Relaxed point defects in LaFe9Si4 (I4/mcm)

Each is one defect in a periodic cell, named by the atoms that it adds and removes. Nearby atoms may have rearranged, and its site needn't be the most stable one. Unless it was free, the lattice is the bulk crystal's, which may come from another functional.

One La vacancy (Fe36La3Si16, net moment 88.2 μB), relaxed in r2SCAN:
55
Lattice="4.0264 -4.0264 -5.839 -4.0264 4.0264 -5.839 8.0528 8.0528 -11.678" pbc="T T T"
Si 6.609 5.442 -18.89
Si 5.445 9.486 -18.898
Fe 8.068 4.042 -17.517
Fe 10.442 4.532 -17.517
Fe 4.526 5.667 -17.503
Fe 8.559 6.415 -17.517
Fe 6.418 7.538 -17.515
Si 6.611 5.458 -16.109
Si 5.46 9.472 -16.136
Fe 7.149 3.107 -15.432
Fe 9.043 4.957 -15.424
Fe 4.936 7.143 -15.427
Fe 3.088 9.038 -15.424
La 4.026 4.026 -14.598
Fe 9.038 3.088 -13.771
Fe 7.143 4.936 -13.768
Fe 3.107 7.149 -13.763
Fe 4.957 9.043 -13.771
Si 2.594 1.442 -13.086
Si 6.619 2.581 -13.082
Si 1.434 5.472 -13.082
Si 5.458 6.611 -13.086
Fe 6.416 0.509 -11.67
Fe 0.515 1.634 -11.68
Fe 4.535 2.39 -11.686
Fe 2.386 3.527 -11.692
Fe 0.002 4.029 -11.678
Fe 8.05 4.024 -11.678
Fe 5.667 4.526 -11.692
Fe 3.518 5.663 -11.686
Fe 7.538 6.418 -11.68
Fe 1.636 7.544 -11.67
Si 2.611 1.444 -10.305
Si 6.608 2.592 -10.274
Si 1.445 5.46 -10.274
Si 5.442 6.609 -10.305
Fe 3.036 -0.931 -9.585
Fe 4.93 0.92 -9.593
Fe 0.938 3.041 -9.585
Fe -0.91 4.937 -9.588
La 4.026 4.026 -8.759
Fe 4.937 -0.91 -7.929
Fe 3.041 0.938 -7.932
Fe -0.931 3.036 -7.932
Fe 0.92 4.93 -7.924
Si 2.607 -1.434 -7.22
Si 1.444 2.611 -7.212
Fe 1.634 0.515 -5.837
Fe -0.506 1.638 -5.839
Fe 3.527 2.386 -5.825
Fe -2.389 3.521 -5.839
Fe -0.015 4.011 -5.839
Si 2.593 -1.419 -4.458
Si 1.442 2.594 -4.431
La 0 0 -2.92

One Fe vacancy (Fe35La4Si16, net moment 85.5 μB), relaxed in r2SCAN:
55
Lattice="4.0264 -4.0264 -5.839 -4.0264 4.0264 -5.839 8.0528 8.0528 -11.678" pbc="T T T"
Si 6.616 5.464 -18.921
Si 5.469 9.495 -18.918
Fe 10.454 4.543 -17.517
Fe 4.54 5.665 -17.517
Fe 8.569 6.428 -17.517
Fe 6.415 7.539 -17.517
Si 6.616 5.464 -16.113
Si 5.469 9.495 -16.116
Fe 7.126 3.1 -15.435
Fe 8.979 4.953 -15.435
Fe 4.951 7.128 -15.438
Fe 3.101 8.978 -15.438
La 4.016 4.016 -14.598
Fe 8.978 3.101 -13.757
Fe 7.128 4.951 -13.757
Fe 3.1 7.126 -13.76
Fe 4.953 8.979 -13.76
Si 2.573 1.453 -13.107
Si 6.61 2.584 -13.079
Si 5.464 6.616 -13.082
Si 1.435 5.462 -13.045
Fe 6.439 0.48 -11.678
Fe 0.513 1.722 -11.678
Fe 4.507 2.413 -11.678
Fe 2.305 3.513 -11.678
Fe 8.053 4.026 -11.678
Fe 5.665 4.54 -11.678
Fe 3.51 5.651 -11.678
Fe 7.539 6.415 -11.678
Fe 1.625 7.536 -11.678
Fe 4.026 8.053 -11.678
Si 6.61 2.584 -10.277
Si 1.435 5.462 -10.311
Si 5.464 6.616 -10.274
Si 2.573 1.453 -10.249
Fe 0.87 3.156 -9.688
Fe -0.87 4.897 -9.688
Fe 3.103 -0.923 -9.602
Fe 4.949 0.923 -9.602
La 0.01 0.01 -8.759
La 4.016 4.016 -8.759
Fe -0.923 3.103 -7.915
Fe 0.923 4.949 -7.915
Fe 4.897 -0.87 -7.829
Fe 3.156 0.87 -7.829
Si 1.453 2.573 -7.268
Si 2.591 -1.435 -7.206
Fe 1.722 0.513 -5.839
Fe -0.48 1.614 -5.839
Fe 3.513 2.305 -5.839
Fe -2.413 3.546 -5.839
Fe 0 4.026 -5.839
Si 2.591 -1.435 -4.472
Si 1.453 2.573 -4.41
La 0.01 0.01 -2.92

One Si vacancy (Fe36La4Si15, net moment 87.4 μB), relaxed in r2SCAN:
55
Lattice="4.0264 -4.0264 -5.839 -4.0264 4.0264 -5.839 8.0528 8.0528 -11.678" pbc="T T T"
La 8.051 8.046 -20.436
Si 6.624 5.476 -18.93
Si 5.462 9.488 -18.922
Fe 10.45 4.54 -17.514
Fe 4.531 5.634 -17.535
Fe 8.567 6.424 -17.514
Fe 6.408 7.537 -17.522
Si 6.612 5.461 -16.125
Si 5.459 9.486 -16.128
Fe 7.09 3.064 -15.47
Fe 4.948 7.127 -15.45
Fe 3.1 8.974 -15.45
Fe 8.979 4.953 -15.448
La 4.016 4.033 -14.605
La 8.046 8.051 -14.597
Fe 8.963 3.093 -13.776
Fe 7.119 4.937 -13.776
Fe 3.096 7.122 -13.77
Fe 4.956 8.982 -13.767
Si 2.581 1.421 -13.08
Si 6.593 2.567 -13.116
Si 5.476 6.624 -13.091
Si 1.437 5.463 -13.043
Fe 6.39 0.51 -11.687
Fe 0.517 1.658 -11.675
Fe 4.536 2.364 -11.687
Fe 2.409 3.485 -11.674
Fe 8.035 4.009 -11.696
Fe 5.634 4.531 -11.696
Fe 3.493 5.679 -11.679
Fe 7.537 6.408 -11.683
Fe 1.653 7.52 -11.679
Fe 4.023 8.049 -11.684
Fe 0.082 4.109 -11.585
Si 2.595 1.423 -10.264
Si 6.611 2.584 -10.293
Si 5.461 6.612 -10.286
Fe 3.092 -0.934 -9.576
Fe 4.952 0.926 -9.585
Fe 0.932 3.076 -9.587
Fe -0.95 4.958 -9.587
La 4.033 4.016 -8.766
Fe 0.921 4.948 -7.997
Fe 4.949 -0.915 -7.889
Fe 3.112 0.923 -7.889
Fe -0.919 3.108 -7.933
Si 2.607 -1.419 -7.199
Si 1.421 2.581 -7.241
Fe 1.658 0.517 -5.836
Fe -0.509 1.623 -5.836
Fe 3.485 2.409 -5.835
Fe -2.403 3.517 -5.836
Fe -0.01 4.016 -5.833
Si 2.605 -1.422 -4.453
Si 1.423 2.595 -4.425
